Relaxed structures: Fm-3m Li2Te(110) on I-42d CuInS2(110)

3 cells of Li2Te(110) on 2 of CuInS2(110), with [1-1-2] along [1-10]; the film is strained by −1.1% and −2.1% in the plane and +0.9% along its normal. The learned potential PET-MAD placed the film on the substrate, for up to three pairs of terminations. DFT then relaxed up to 6 Å on each side of the interface, with the rest of the substrate held and the rest of the film rigid, and the same atoms of each slab alone.

The interface (24 Cu, 24 In, 48 Li, 48 S and 24 Te atoms), relaxed in r2SCAN+rVV10:
168
Lattice="4.4591 6.3681 0 -9.0945 6.3681 0 0 0 53.76" pbc="T T F"
S 1.046 3.769 6.797
S -1.272 10.137 6.797
S -1.075 0.843 6.921
S -3.393 7.211 6.921
In -5.427 5.997 7.53
In 1.35 5.997 7.53
Cu -0.854 2.984 7.598
Cu -3.172 9.352 7.598
Cu -4.719 3.312 8.779
Cu 2.058 3.312 8.779
S -2.435 3.916 8.867
In -9.027 6.399 8.947
In -2.251 6.399 8.947
S -4.753 10.284 8.867
S -6.765 7.344 9.086
S 0.012 7.344 9.086
S -5.639 4.064 10.772
S 1.138 4.064 10.772
In -1.183 3.179 10.881
Cu -5.688 6.367 10.881
Cu 1.089 6.367 10.881
In -3.501 9.547 10.881
S -3.504 7.072 11.006
S 3.273 7.072 11.006
S -6.908 7.072 12.718
S -0.131 7.072 12.718
Cu 0 0 12.831
In -4.547 3.184 12.831
In 2.229 3.184 12.831
Cu -2.318 6.368 12.831
S -2.231 4.072 12.944
S -4.549 10.441 12.944
S -1.072 0.888 14.661
S -3.39 7.256 14.661
Cu -1.159 3.184 14.774
In -5.706 6.368 14.774
In 1.071 6.368 14.774
Cu -3.477 9.552 14.774
S 1.028 3.888 14.887
S -1.29 10.256 14.887
S -2.36 3.888 16.605
S -4.678 10.256 16.605
In 0 0 16.718
Cu -4.547 3.184 16.718
Cu 2.23 3.184 16.718
In -2.318 6.368 16.718
S -6.778 7.256 16.831
S -0.001 7.257 16.831
S -5.619 4.072 18.549
S 1.157 4.073 18.549
In -1.159 3.184 18.661
Cu -5.706 6.368 18.661
Cu 1.071 6.368 18.661
In -3.477 9.552 18.661
S -3.519 7.072 18.774
S 3.257 7.072 18.774
S -6.908 7.072 20.492
S -0.131 7.072 20.492
Cu 0 0 20.605
In -4.547 3.184 20.605
In 2.23 3.184 20.605
Cu -2.318 6.368 20.605
S -2.231 4.072 20.718
S -4.549 10.441 20.718
S -1.072 0.888 22.436
S -3.39 7.256 22.436
Cu -1.159 3.184 22.548
In -5.706 6.368 22.548
In 1.071 6.368 22.548
Cu -3.477 9.552 22.548
S 1.028 3.888 22.661
S -1.29 10.256 22.661
S -4.823 10.334 24.223
Cu -4.473 3.133 24.439
S -2.302 3.834 24.384
In -0.027 0.061 24.513
In -2.323 6.296 24.47
Cu 2.125 3.176 24.57
S -0.001 7.206 24.648
S -6.782 7.251 24.644
In -3.418 9.561 26.056
S -5.61 4.096 26.193
S -3.599 7.141 26.45
S 1.161 4.038 26.474
In -1.19 3.223 26.56
Cu 0.969 6.342 26.581
Cu -5.885 6.365 26.608
S 3.188 7.107 26.572
Cu -8.647 6.292 27.707
Cu -1.902 6.543 27.775
S -4.331 10.434 28.139
S -2.636 4.385 28.152
In -0.287 9.407 28.25
In -6.6 9.461 28.376
S -6.793 7.017 28.636
S 0.086 6.975 28.601
Li -3.53 11.553 30.293
Li -3.147 4.907 30.638
Li 0.62 5.225 30.692
Li 1.032 8.172 30.831
Li -3.74 8.548 30.784
Te -1.3 9.954 30.807
Li 1.11 1.771 30.889
Te -1.114 3.202 31.039
Te -6.058 10.1 31.098
Te -3.527 6.699 32.947
Li -1.272 4.95 33.13
Te -8.029 6.554 33.122
Li -1.293 8.261 33.116
Li -5.736 5.117 33.157
Te 0.898 6.674 33.151
Li -5.872 8.235 33.172
Li -1.194 1.804 33.251
Li 3.172 5.211 33.313
Li 1.007 1.864 35.444
Te -1.263 3.464 35.444
Li -3.534 5.064 35.445
Li 0.984 5.064 35.445
Li -3.569 8.232 35.444
Li 0.949 8.232 35.444
Te -5.84 9.832 35.444
Te -1.322 9.832 35.444
Li -3.592 11.432 35.445
Li -1.245 1.88 37.759
Li -5.799 5.048 37.758
Li -1.281 5.048 37.758
Li 3.237 5.048 37.758
Te -8.069 6.648 37.758
Te -3.552 6.648 37.758
Te 0.966 6.648 37.758
Li -5.822 8.248 37.759
Li -1.304 8.248 37.759
Li 1.007 1.864 40.072
Te -1.263 3.464 40.072
Li -3.534 5.064 40.074
Li 0.984 5.064 40.074
Li -3.569 8.232 40.072
Li 0.949 8.232 40.072
Te -5.84 9.832 40.072
Te -1.322 9.832 40.072
Li -3.592 11.432 40.074
Li -1.245 1.88 42.388
Li -5.799 5.048 42.387
Li -1.281 5.048 42.387
Li 3.237 5.048 42.387
Te -8.069 6.648 42.387
Te -3.552 6.648 42.387
Te 0.966 6.648 42.387
Li -5.822 8.248 42.388
Li -1.304 8.248 42.388
Li 1.005 1.825 44.705
Te -1.267 3.463 44.704
Li -3.536 5.094 44.7
Li 0.982 5.094 44.7
Li -3.572 8.193 44.705
Li 0.946 8.193 44.705
Te -5.843 9.831 44.704
Te -1.326 9.831 44.704
Li -3.595 11.462 44.7
Li -1.243 1.712 46.828
Li -5.81 5.215 46.824
Li -1.293 5.215 46.824
Li 3.225 5.216 46.824
Li -5.82 8.08 46.828
Li -1.302 8.08 46.828
Te -8.075 6.647 47.016
Te -3.557 6.647 47.016
Te 0.961 6.647 47.016

The strained slab of Fm-3m Li2Te(110) alone (48 Li and 24 Te atoms), relaxed in r2SCAN+rVV10:
72
Lattice="4.4591 6.3681 0 -9.0945 6.3681 0 0 0 30.24" pbc="T T F"
Te -1.266 3.472 7.022
Te -5.843 9.838 7.019
Te -1.328 9.836 7.021
Li 0.999 2.038 7.214
Li -3.533 4.907 7.214
Li 0.988 4.906 7.212
Li -3.581 8.405 7.213
Li 0.939 8.407 7.213
Li -3.592 11.271 7.217
Li -1.253 1.923 9.331
Li -5.808 5.021 9.33
Li -1.289 5.019 9.328
Li 3.225 5.019 9.33
Te -8.08 6.655 9.332
Te -3.561 6.655 9.334
Te 0.957 6.655 9.332
Li -5.829 8.289 9.333
Li -1.311 8.29 9.334
Li 0.995 1.869 11.649
Te -1.276 3.469 11.649
Li -3.582 8.237 11.649
Li 0.936 8.237 11.649
Te -5.853 9.838 11.649
Te -1.335 9.838 11.649
Li -3.546 5.07 11.65
Li 0.972 5.07 11.65
Li -3.605 11.438 11.65
Li -1.258 1.886 13.964
Li -5.811 5.053 13.963
Li -1.294 5.053 13.963
Li 3.224 5.053 13.963
Te -8.082 6.653 13.963
Te -3.564 6.653 13.963
Te 0.954 6.653 13.963
Li -5.835 8.254 13.964
Li -1.317 8.254 13.964
Li 0.995 1.869 16.278
Te -1.276 3.469 16.278
Li -3.546 5.07 16.279
Li 0.972 5.07 16.279
Li -3.582 8.237 16.278
Li 0.936 8.237 16.278
Te -5.853 9.838 16.278
Te -1.335 9.838 16.278
Li -3.605 11.438 16.279
Li -1.258 1.886 18.593
Li -5.811 5.053 18.592
Li -1.294 5.053 18.592
Li 3.224 5.053 18.592
Te -8.082 6.653 18.592
Te -3.564 6.653 18.592
Te 0.954 6.653 18.592
Li -5.835 8.254 18.593
Li -1.317 8.254 18.593
Li 0.992 1.831 20.91
Te -1.279 3.469 20.909
Li -3.549 5.099 20.905
Li 0.969 5.099 20.905
Li -3.585 8.199 20.91
Li 0.933 8.199 20.91
Te -5.856 9.837 20.909
Te -1.338 9.837 20.909
Li -3.607 11.468 20.905
Li -1.256 1.717 23.034
Li -5.823 5.221 23.029
Li -1.305 5.221 23.029
Li 3.213 5.221 23.029
Li -5.833 8.085 23.034
Li -1.315 8.085 23.034
Te -8.088 6.653 23.221
Te -3.57 6.653 23.221
Te 0.948 6.653 23.221
